Relaxed structures from a DFT study of Pd on Mo's site at the 1/2⟨111⟩ edge dislocation in Mo (Im-3m)

They can include metastable forms and reference structures, such as a clean host or a free molecule. Learned potentials proposed many of the starting structures, and made any amorphous part.

The defect in the dipole's cell (Mo608Pd), relaxed in PBEsol with the first 429 atoms held:
609
Lattice="39.4671 0 0 0.48 30.9928 -2.5555 0 0 7.6665" pbc="T T T"
Mo 0.737 15.525 -1.279
Mo 19.166 15.548 -1.276
Mo 3.352 15.666 -1.283
Mo 16.553 15.688 -1.271
Mo 5.978 15.79 -1.285
Mo 13.926 15.808 -1.269
Mo 8.623 15.868 -1.281
Mo 11.278 15.875 -1.274
Mo 19.305 20.083 -1.265
Mo 3.249 20.169 -1.292
Mo 16.651 20.191 -1.264
Mo 5.921 20.255 -1.288
Mo 8.605 20.305 -1.281
Mo 11.294 20.31 -1.274
Mo 13.979 20.27 -1.267
Mo 3.116 24.606 -1.279
Mo 16.776 24.633 -1.279
Mo 5.853 24.684 -1.278
Mo 8.585 24.732 -1.278
Mo 11.314 24.739 -1.277
Mo 14.043 24.704 -1.277
Mo 19.711 28.874 -1.284
Mo 2.982 28.958 -1.275
Mo 16.897 29.002 -1.282
Mo 5.782 29.067 -1.276
Mo 8.563 29.141 -1.276
Mo 14.105 29.103 -1.283
Mo 11.332 29.156 -1.281
Mo 7.921 9.15 -0.061
Mo 0.536 0.027 -0.001
Mo 17.433 0.123 -0.001
Mo 3.369 0.162 -0.002
Mo 6.193 0.287 -0.003
Mo 14.602 0.259 -0.001
Mo 8.998 0.365 -0.001
Mo 11.792 0.355 -0.001
Mo 26 4.092 0.002
Mo 28.751 4.053 -0.001
Mo 31.499 4.063 -0.003
Mo 34.255 4.121 -0.004
Mo 23.237 4.174 0.003
Mo 37.024 4.211 -0.005
Mo 0.342 4.321 -0.009
Mo 20.457 4.281 0.006
Mo 3.151 4.448 -0.015
Mo 17.654 4.41 0.012
Mo 6.005 4.602 -0.018
Mo 14.806 4.567 0.015
Mo 11.882 4.737 0
Mo 8.942 4.756 -0.001
Mo 26.061 8.509 -0.007
Mo 28.769 8.474 -0.003
Mo 31.477 8.481 0.001
Mo 34.185 8.527 0.005
Mo 23.36 8.578 -0.009
Mo 36.887 8.604 0.007
Mo 20.668 8.673 -0.008
Mo 39.581 8.703 0.005
Mo 2.783 8.817 0
Mo 17.996 8.785 -0.003
Mo 15.368 8.926 0.015
Mo 5.402 8.957 -0.021
Mo 10.372 9.237 0.008
Mo 28.786 12.909 -0.006
Mo 31.459 12.915 0.003
Mo 26.12 12.958 -0.013
Mo 34.122 12.977 0.009
Mo 23.472 13.054 -0.015
Mo 36.768 13.08 0.011
Mo 20.845 13.179 -0.012
Mo 39.395 13.207 0.009
Mo 2.541 13.349 0.006
Mo 18.233 13.32 -0.008
Mo 5.145 13.5 0.004
Mo 15.631 13.474 -0.004
Mo 7.76 13.626 0.002
Mo 13.021 13.609 -0.001
Mo 10.391 13.67 0
Mo 20.969 17.727 0.007
Mo 39.271 17.75 -0.011
Mo 2.426 17.883 -0.013
Mo 18.353 17.864 0.012
Mo 5.066 17.995 -0.012
Mo 15.719 17.981 0.014
Mo 7.724 18.072 -0.007
Mo 10.396 18.096 0.002
Mo 13.065 18.064 0.01
Mo 2.286 22.367 -0.008
Mo 15.813 22.448 0.007
Mo 18.508 22.36 0.006
Mo 4.986 22.452 -0.007
Mo 7.693 22.509 -0.004
Mo 10.401 22.529 0.001
Mo 13.109 22.507 0.004
Mo 2.124 26.756 0.004
Mo 18.688 26.756 -0.007
Mo 4.898 26.854 0.002
Mo 7.657 26.924 0.001
Mo 10.407 26.95 0
Mo 13.156 26.926 -0.003
Mo 15.914 26.857 -0.004
Mo 21.696 30.924 -0.001
Mo 12.836 9.119 0.058
Mo 4.847 6.682 1.25
Mo 7.726 6.818 1.226
Mo 22.242 2.038 1.281
Mo 36.157 2.006 1.274
Mo 38.969 2.127 1.272
Mo 19.421 2.17 1.283
Mo 2.33 2.26 1.269
Mo 16.58 2.319 1.285
Mo 5.179 2.408 1.269
Mo 8.033 2.543 1.271
Mo 13.721 2.477 1.281
Mo 10.875 2.571 1.279
Mo 25.12 6.316 1.276
Mo 27.85 6.268 1.276
Mo 30.578 6.262 1.276
Mo 33.309 6.298 1.277
Mo 22.385 6.396 1.278
Mo 36.044 6.367 1.277
Mo 19.643 6.496 1.283
Mo 38.785 6.46 1.275
Mo 2.066 6.567 1.267
Mo 16.886 6.612 1.296
Mo 14.068 6.742 1.31
Mo 11.056 6.852 1.3
Mo 27.882 10.699 1.27
Mo 30.571 10.69 1.277
Mo 33.258 10.725 1.284
Mo 22.534 10.842 1.262
Mo 25.2 10.752 1.264
Mo 35.934 10.801 1.29
Mo 38.594 10.906 1.29
Mo 1.764 11.03 1.288
Mo 19.887 10.957 1.265
Mo 17.268 11.093 1.27
Mo 4.369 11.178 1.281
Mo 14.681 11.264 1.281
Mo 6.945 11.353 1.271
Mo 12.107 11.42 1.286
Mo 9.524 11.462 1.274
Mo 22.646 15.356 1.27
Mo 38.463 15.43 1.279
Mo 20.036 15.499 1.276
Mo 1.608 15.573 1.275
Mo 17.425 15.642 1.284
Mo 4.225 15.71 1.271
Mo 6.857 15.822 1.271
Mo 14.804 15.772 1.287
Mo 9.509 15.879 1.276
Mo 12.163 15.86 1.284
Mo 1.477 20.097 1.264
Mo 4.138 20.201 1.263
Mo 14.872 20.248 1.29
Mo 17.538 20.157 1.291
Mo 6.814 20.276 1.27
Mo 9.502 20.311 1.276
Mo 12.19 20.302 1.284
Mo 4.029 24.635 1.277
Mo 17.689 24.604 1.276
Mo 6.765 24.704 1.276
Mo 9.495 24.739 1.278
Mo 12.223 24.732 1.278
Mo 14.953 24.684 1.278
Mo 1.106 28.876 1.282
Mo 3.917 28.997 1.28
Mo 17.833 28.961 1.272
Mo 6.712 29.097 1.28
Mo 12.255 29.145 1.275
Mo 15.033 29.074 1.272
Mo 9.486 29.154 1.278
Mo 37.95 4.246 2.55
Mo 1.275 4.361 2.545
Mo 4.096 4.495 2.539
Mo 6.971 4.659 2.537
Mo 26.964 8.493 2.55
Mo 21.564 8.639 2.547
Mo 24.26 8.552 2.547
Mo 6.254 9.014 2.521
Mo 8.748 9.203 2.507
Mo 27.007 12.936 2.544
Mo 24.353 13.019 2.54
Mo 21.718 13.135 2.542
Mo 19.102 13.271 2.546
Mo 0.676 17.796 2.544
Mo 3.303 17.923 2.542
Mo 5.95 18.025 2.544
Mo 3.185 22.398 2.547
Mo 5.887 22.475 2.549
Mo 19.617 26.718 2.547
Mo 1.48 0.072 2.554
Mo 18.378 0.075 2.554
Mo 4.312 0.206 2.554
Mo 15.544 0.216 2.554
Mo 7.13 0.321 2.553
Mo 12.727 0.331 2.556
Mo 9.93 0.373 2.554
Mo 24.16 4.143 2.558
Mo 26.917 4.074 2.557
Mo 29.666 4.051 2.554
Mo 32.417 4.078 2.552
Mo 35.176 4.148 2.552
Mo 21.386 4.243 2.561
Mo 18.592 4.365 2.566
Mo 15.761 4.51 2.57
Mo 12.871 4.684 2.567
Mo 9.923 4.78 2.555
Mo 29.671 8.472 2.554
Mo 32.38 8.492 2.558
Mo 35.087 8.55 2.561
Mo 37.787 8.635 2.562
Mo 1.008 8.739 2.56
Mo 18.882 8.746 2.551
Mo 3.665 8.86 2.552
Mo 16.235 8.876 2.562
Mo 13.665 9.045 2.599
Mo 11.18 9.222 2.593
Mo 29.677 12.905 2.552
Mo 32.348 12.93 2.561
Mo 35.006 13.008 2.566
Mo 37.646 13.12 2.566
Mo 0.801 13.253 2.564
Mo 3.409 13.399 2.561
Mo 16.498 13.422 2.551
Mo 6.015 13.547 2.559
Mo 13.892 13.569 2.553
Mo 8.635 13.652 2.557
Mo 11.269 13.661 2.556
Mo 19.227 17.82 2.566
Mo 16.6 17.945 2.569
Mo 13.952 18.041 2.567
Mo 8.614 18.086 2.55
Mo 11.287 18.092 2.56
Mo 19.405 22.326 2.561
Mo 16.712 22.421 2.562
Mo 8.596 22.52 2.553
Mo 11.304 22.526 2.557
Mo 14.012 22.491 2.56
Mo 3.05 26.791 2.558
Mo 16.837 26.826 2.55
Mo 5.819 26.882 2.557
Mo 8.574 26.938 2.556
Mo 11.323 26.948 2.554
Mo 14.074 26.907 2.552
Mo 39.539 30.976 2.555
Mo 23.177 1.997 3.836
Mo 37.092 2.045 3.829
Mo 20.364 2.124 3.837
Mo 0.443 2.17 3.827
Mo 3.277 2.308 3.824
Mo 17.53 2.267 3.84
Mo 14.674 2.425 3.839
Mo 6.132 2.458 3.825
Mo 8.98 2.568 3.826
Mo 11.822 2.555 3.837
Mo 26.031 6.296 3.831
Mo 28.759 6.262 3.831
Mo 31.488 6.269 3.831
Mo 34.22 6.318 3.832
Mo 23.297 6.366 3.832
Mo 36.957 6.397 3.832
Mo 0.233 6.494 3.828
Mo 20.558 6.461 3.835
Mo 2.987 6.605 3.816
Mo 17.809 6.572 3.845
Mo 5.788 6.724 3.801
Mo 8.73 6.847 3.791
Mo 26.093 10.73 3.821
Mo 28.778 10.691 3.827
Mo 31.467 10.697 3.834
Mo 34.152 10.747 3.842
Mo 23.421 10.809 3.817
Mo 36.823 10.834 3.845
Mo 20.767 10.916 3.819
Mo 39.476 10.945 3.845
Mo 18.138 11.045 3.824
Mo 2.636 11.076 3.842
Mo 5.231 11.236 3.833
Mo 15.54 11.203 3.832
Mo 7.805 11.399 3.826
Mo 12.967 11.376 3.841
Mo 10.387 11.468 3.835
Mo 23.518 15.311 3.824
Mo 36.719 15.337 3.837
Mo 20.905 15.451 3.829
Mo 39.334 15.478 3.833
Mo 2.48 15.62 3.828
Mo 18.296 15.595 3.837
Mo 15.679 15.732 3.841
Mo 5.101 15.752 3.825
Mo 7.739 15.848 3.828
Mo 13.045 15.837 3.841
Mo 10.394 15.881 3.835
Mo 2.362 20.134 3.819
Mo 18.423 20.121 3.846
Mo 5.028 20.23 3.821
Mo 15.762 20.221 3.846
Mo 7.709 20.293 3.827
Mo 10.398 20.313 3.834
Mo 13.085 20.288 3.841
Mo 2.202 24.575 3.833
Mo 18.602 24.572 3.83
Mo 4.942 24.661 3.832
Mo 7.675 24.72 3.832
Mo 10.405 24.741 3.833
Mo 13.133 24.72 3.833
Mo 15.864 24.66 3.832
Mo 2.045 28.918 3.836
Mo 18.771 28.919 3.827
Mo 4.851 29.034 3.835
Mo 15.964 29.04 3.828
Mo 7.638 29.122 3.835
Mo 13.179 29.128 3.829
Mo 10.409 29.159 3.832
Mo 15.018 6.695 3.86
Mo 12.106 6.833 3.881
Mo 19.324 0.027 5.11
Mo 2.425 0.117 5.11
Mo 5.254 0.248 5.109
Mo 16.488 0.17 5.109
Mo 8.065 0.348 5.109
Mo 13.663 0.298 5.111
Mo 10.86 0.369 5.109
Mo 25.081 4.116 5.113
Mo 27.834 4.061 5.111
Mo 30.582 4.054 5.108
Mo 33.335 4.097 5.107
Mo 22.313 4.207 5.115
Mo 36.099 4.179 5.106
Mo 19.526 4.322 5.119
Mo 38.878 4.283 5.103
Mo 2.211 4.403 5.099
Mo 5.047 4.546 5.093
Mo 16.71 4.458 5.126
Mo 13.843 4.626 5.127
Mo 7.948 4.712 5.099
Mo 10.895 4.772 5.108
Mo 25.16 8.528 5.103
Mo 27.866 8.482 5.106
Mo 30.574 8.474 5.11
Mo 33.283 8.508 5.114
Mo 22.462 8.607 5.102
Mo 35.988 8.576 5.117
Mo 19.774 8.708 5.104
Mo 38.685 8.668 5.117
Mo 1.898 8.776 5.114
Mo 17.114 8.829 5.112
Mo 4.54 8.907 5.101
Mo 14.512 8.981 5.139
Mo 7.095 9.082 5.061
Mo 9.574 9.234 5.087
Mo 27.895 12.919 5.101
Mo 30.568 12.907 5.111
Mo 25.235 12.986 5.096
Mo 33.236 12.951 5.118
Mo 35.888 13.042 5.121
Mo 22.594 13.093 5.096
Mo 19.972 13.224 5.099
Mo 38.521 13.163 5.121
Mo 1.672 13.3 5.119
Mo 4.277 13.45 5.115
Mo 17.365 13.37 5.104
Mo 14.762 13.523 5.107
Mo 6.886 13.59 5.114
Mo 12.146 13.64 5.111
Mo 9.513 13.667 5.112
Mo 1.55 17.84 5.099
Mo 20.099 17.774 5.12
Mo 17.478 17.906 5.124
Mo 4.184 17.96 5.098
Mo 14.837 18.013 5.123
Mo 6.836 18.051 5.101
Mo 9.504 18.094 5.109
Mo 12.177 18.081 5.118
Mo 4.085 22.426 5.103
Mo 17.611 22.392 5.118
Mo 6.79 22.494 5.105
Mo 9.499 22.527 5.11
Mo 12.207 22.519 5.113
Mo 14.913 22.471 5.117
Mo 3.974 26.824 5.113
Mo 17.761 26.792 5.105
Mo 6.739 26.905 5.112
Mo 9.491 26.947 5.111
Mo 12.239 26.94 5.108
Mo 14.993 26.884 5.107
Mo 20.75 30.972 5.11
Mo 12.011 9.179 5.168
Mo 6.746 6.771 6.35
Mo 21.304 2.08 6.392
Mo 38.03 2.085 6.383
Mo 1.385 2.214 6.382
Mo 18.477 2.218 6.394
Mo 4.227 2.357 6.38
Mo 15.628 2.372 6.396
Mo 7.084 2.505 6.384
Mo 12.77 2.521 6.391
Mo 9.927 2.575 6.386
Mo 24.209 6.34 6.387
Mo 26.94 6.28 6.386
Mo 29.668 6.26 6.387
Mo 32.398 6.281 6.387
Mo 35.132 6.341 6.387
Mo 21.472 6.427 6.389
Mo 37.871 6.428 6.387
Mo 1.149 6.53 6.381
Mo 18.727 6.533 6.397
Mo 3.913 6.644 6.367
Mo 15.956 6.653 6.412
Mo 13.098 6.794 6.433
Mo 9.837 6.851 6.375
Mo 26.987 10.712 6.378
Mo 29.674 10.688 6.385
Mo 32.363 10.709 6.392
Mo 24.31 10.779 6.374
Mo 35.044 10.772 6.399
Mo 21.649 10.878 6.373
Mo 37.71 10.868 6.401
Mo 0.888 10.987 6.401
Mo 19.011 11 6.377
Mo 3.505 11.125 6.396
Mo 16.403 11.146 6.383
Mo 6.089 11.297 6.385
Mo 13.826 11.325 6.396
Mo 8.665 11.438 6.381
Mo 11.248 11.452 6.396
Mo 21.775 15.403 6.383
Mo 37.592 15.383 6.391
Mo 27.95 24.175 -1.354
Mo 29.69 19.539 -1.286
Mo 27.108 19.627 -1.291
Mo 32.263 19.604 -1.27
Mo 24.534 19.799 -1.279
Mo 34.848 19.758 -1.273
Mo 37.44 19.924 -1.287
Mo 21.935 19.952 -1.271
Mo 0.597 20.057 -1.291
Mo 25.055 24.306 -1.311
Mo 22.263 24.427 -1.295
Mo 37.085 24.396 -1.26
Mo 19.515 24.537 -1.282
Mo 39.839 24.509 -1.274
Mo 31.096 28.428 -1.272
Mo 28.243 28.451 -1.281
Mo 33.932 28.532 -1.278
Mo 25.395 28.578 -1.288
Mo 22.544 28.733 -1.287
Mo 36.793 28.691 -1.271
Mo 39.63 28.832 -1.273
Mo 31.386 24.11 -1.199
Mo 34.284 24.271 -1.241
Mo 28.898 21.768 -0.055
Mo 28.804 17.344 -0.003
Mo 26.182 17.435 0.001
Mo 31.437 17.352 0
Mo 34.057 17.454 -0.005
Mo 23.575 17.578 0.002
Mo 36.664 17.601 -0.005
Mo 26.413 21.961 -0.044
Mo 33.826 21.982 0.039
Mo 23.838 22.123 -0.011
Mo 36.412 22.139 0.007
Mo 21.191 22.252 0.002
Mo 39.066 22.263 -0.005
Mo 30.143 26.201 -0.003
Mo 27.187 26.318 -0.014
Mo 33.097 26.329 0.009
Mo 24.307 26.493 -0.019
Mo 35.974 26.505 0.014
Mo 21.481 26.635 -0.013
Mo 38.798 26.641 0.009
Mo 30.144 30.622 -0.002
Mo 27.345 30.672 -0.003
Mo 32.944 30.679 -0.001
Mo 24.529 30.785 0
Mo 35.761 30.794 -0.002
Mo 38.594 30.93 -0.001
Mo 31.337 21.783 0.06
Mo 28.9 24.104 1.19
Mo 25.992 24.259 1.235
Mo 30.586 1.846 1.275
Mo 25.04 1.927 1.279
Mo 27.819 1.857 1.279
Mo 33.361 1.903 1.274
Mo 27.91 15.143 1.271
Mo 30.564 15.126 1.277
Mo 25.27 15.229 1.267
Mo 33.213 15.181 1.284
Mo 35.846 15.291 1.284
Mo 30.55 19.544 1.286
Mo 27.975 19.588 1.268
Mo 33.131 19.646 1.287
Mo 25.393 19.736 1.269
Mo 35.707 19.821 1.275
Mo 22.804 19.904 1.282
Mo 20.185 20.042 1.288
Mo 38.311 19.971 1.267
Mo 32.336 24.185 1.349
Mo 35.218 24.318 1.306
Mo 23.185 24.386 1.255
Mo 38.006 24.436 1.29
Mo 1.288 24.542 1.279
Mo 20.43 24.503 1.27
Mo 29.189 28.426 1.267
Mo 26.355 28.521 1.274
Mo 32.044 28.46 1.276
Mo 34.891 28.589 1.284
Mo 23.492 28.682 1.268
Mo 37.741 28.741 1.284
Mo 20.653 28.829 1.27
Mo 37.533 17.651 2.548
Mo 27.234 21.879 2.489
Mo 24.701 22.07 2.537
Mo 0.492 22.3 2.549
Mo 31.154 26.292 2.512
Mo 25.265 26.434 2.538
Mo 22.419 26.589 2.541
Mo 29.682 17.339 2.556
Mo 27.055 17.397 2.555
Mo 32.312 17.376 2.554
Mo 24.442 17.524 2.557
Mo 34.927 17.5 2.551
Mo 21.84 17.679 2.561
Mo 29.683 21.832 2.553
Mo 32.159 21.839 2.615
Mo 34.675 22.036 2.581
Mo 22.076 22.214 2.555
Mo 37.291 22.185 2.555
Mo 28.206 26.255 2.555
Mo 34.064 26.398 2.576
Mo 36.918 26.552 2.569
Mo 39.731 26.682 2.562
Mo 28.281 30.647 2.554
Mo 31.073 30.631 2.555
Mo 25.469 30.742 2.553
Mo 33.88 30.712 2.554
Mo 36.705 30.839 2.554
Mo 22.641 30.877 2.555
Mo 28.744 1.844 3.833
Mo 25.97 1.896 3.835
Mo 31.511 1.86 3.829
Mo 34.292 1.934 3.83
Mo 28.794 15.128 3.827
Mo 31.448 15.136 3.836
Mo 26.147 15.194 3.823
Mo 34.093 15.212 3.84
Mo 28.834 19.575 3.821
Mo 31.406 19.586 3.844
Mo 26.25 19.672 3.823
Mo 33.989 19.694 3.839
Mo 23.671 19.852 3.835
Mo 36.571 19.873 3.828
Mo 21.062 19.998 3.842
Mo 39.186 20.016 3.821
Mo 26.96 24.197 3.777
Pd 30.161 24.183 3.813
Mo 24.118 24.348 3.806
Mo 21.344 24.464 3.823
Mo 38.925 24.472 3.839
Mo 30.143 28.418 3.832
Mo 27.3 28.483 3.819
Mo 32.987 28.494 3.843
Mo 24.442 28.632 3.823
Mo 35.844 28.642 3.84
Mo 21.596 28.781 3.825
Mo 38.688 28.787 3.838
Mo 33.323 24.21 3.883
Mo 36.153 24.358 3.856
Mo 30.559 17.342 5.107
Mo 27.928 17.363 5.11
Mo 33.184 17.414 5.108
Mo 25.312 17.478 5.112
Mo 35.797 17.548 5.106
Mo 22.707 17.628 5.115
Mo 38.402 17.701 5.102
Mo 28.076 21.815 5.056
Mo 30.545 21.84 5.121
Mo 25.568 22.018 5.079
Mo 35.546 22.087 5.124
Mo 22.962 22.17 5.107
Mo 38.179 22.227 5.108
Mo 1.389 22.334 5.104
Mo 20.3 22.29 5.115
Mo 29.137 26.277 5.147
Mo 32.084 26.264 5.106
Mo 26.221 26.384 5.085
Mo 35.017 26.447 5.125
Mo 23.361 26.542 5.093
Mo 37.86 26.597 5.121
Mo 1.195 26.72 5.116
Mo 20.547 26.677 5.1
Mo 29.215 30.628 5.107
Mo 26.409 30.703 5.109
Mo 32.007 30.652 5.109
Mo 23.585 30.831 5.11
Mo 34.82 30.751 5.111
Mo 37.648 30.884 5.11
Mo 33.003 21.899 5.174
Mo 29.665 1.843 6.387
Mo 26.896 1.873 6.39
Mo 32.435 1.878 6.385
Mo 24.11 1.961 6.391
Mo 35.222 1.968 6.386
Mo 29.678 15.123 6.386
Mo 27.028 15.166 6.378
Mo 32.331 15.154 6.392
Mo 24.393 15.268 6.379
Mo 34.97 15.25 6.396
